Relaxed surfaces of CuGaBeSe3 (Cc)

Miller indices refer to the conventional cell with roughly a = 6.7 Å, b = 11.6 Å, c = 6.7 Å, beta = 109.5°. A slab's termination, or an adsorbate's site, needn't be the most stable one. Unless it was free, the lattice is the bulk crystal's, which may come from another functional.

A (010) slab with H added as an adsorbate (4 Be, 4 Cu, 4 Ga, 1 H and 12 Se atoms), relaxed in RPBE with the first 16 atoms held:
25
Lattice="6.8046 0 0 -2.273 6.4214 0 0 0 23.8959" pbc="T T F"
Se 3.324 2.485 5.771
Se -1.216 5.673 5.809
Ga 3.141 0.214 6.443
Cu 5.438 3.372 6.376
Be 2.4 3.131 7.706
Be -2.192 6.369 7.691
Se 0.216 2.26 7.786
Se 2.499 5.455 7.766
Cu 3.483 0.001 9.619
Se 3.329 2.425 9.638
Se -1.123 5.622 9.603
Ga 5.656 3.111 9.673
Ga 4.519 6.321 11.723
Se 0.013 2.412 11.793
Cu 2.346 3.212 11.777
Se 2.193 5.636 11.758
Se -0.944 5.473 13.617
Se 3.547 2.305 13.667
Be 5.693 3.108 13.731
Be 1.27 6.397 13.709
Cu 6.527 0.164 15.072
Se -0.124 2.498 15.601
Se 2.105 5.705 15.63
Ga 2.277 3.205 15.681
H 2.965 2.714 16.996

A (010) slab with H added as an adsorbate (4 Be, 4 Cu, 4 Ga, 1 H and 12 Se atoms, net moment 0.7 μB), relaxed in RPBE with the first 16 atoms held:
25
Lattice="6.8046 0 0 -2.273 6.4214 0 0 0 23.8959" pbc="T T F"
Se 3.324 2.485 5.771
Se -1.216 5.673 5.809
Ga 3.141 0.214 6.443
Cu 5.438 3.372 6.376
Be 2.4 3.131 7.706
Be -2.192 6.369 7.691
Se 0.216 2.26 7.786
Se 2.499 5.455 7.766
Cu 3.483 0.001 9.619
Se 3.329 2.425 9.638
Se -1.123 5.622 9.603
Ga 5.656 3.111 9.673
Ga 4.519 6.321 11.723
Se 0.013 2.412 11.793
Cu 2.346 3.212 11.777
Se 2.193 5.636 11.758
H 1.523 3.784 13.204
Se -0.921 5.461 13.622
Se 3.735 2.164 13.652
Be -1.025 3.117 13.789
Be 1.311 6.322 13.768
Ga 1.97 3.423 14.821
Cu 6.576 0.144 15.052
Se -0.047 2.425 15.656
Se 2.217 5.648 15.684

A (010) slab (4 Be, 4 Cu, 4 Ga and 12 Se atoms), relaxed in RPBE with the first 16 atoms held:
24
Lattice="6.8046 0 0 -2.273 6.4214 0 0 0 23.8959" pbc="T T F"
Se 3.324 2.485 5.771
Se -1.216 5.673 5.809
Ga 3.141 0.214 6.443
Cu 5.438 3.372 6.376
Be 2.4 3.131 7.706
Be -2.192 6.369 7.691
Se 0.216 2.26 7.786
Se 2.499 5.455 7.766
Cu 3.483 0.001 9.619
Se 3.329 2.425 9.638
Se -1.123 5.622 9.603
Ga 5.656 3.111 9.673
Ga 4.519 6.321 11.723
Se 0.013 2.412 11.793
Cu 2.346 3.212 11.777
Se 2.193 5.636 11.758
Se 3.634 2.244 13.632
Se -0.919 5.468 13.609
Be -1.057 3.156 13.703
Be 1.263 6.342 13.688
Cu 6.578 0.158 15.012
Ga 2.003 3.425 14.953
Se -0.08 2.46 15.584
Se 2.189 5.695 15.623
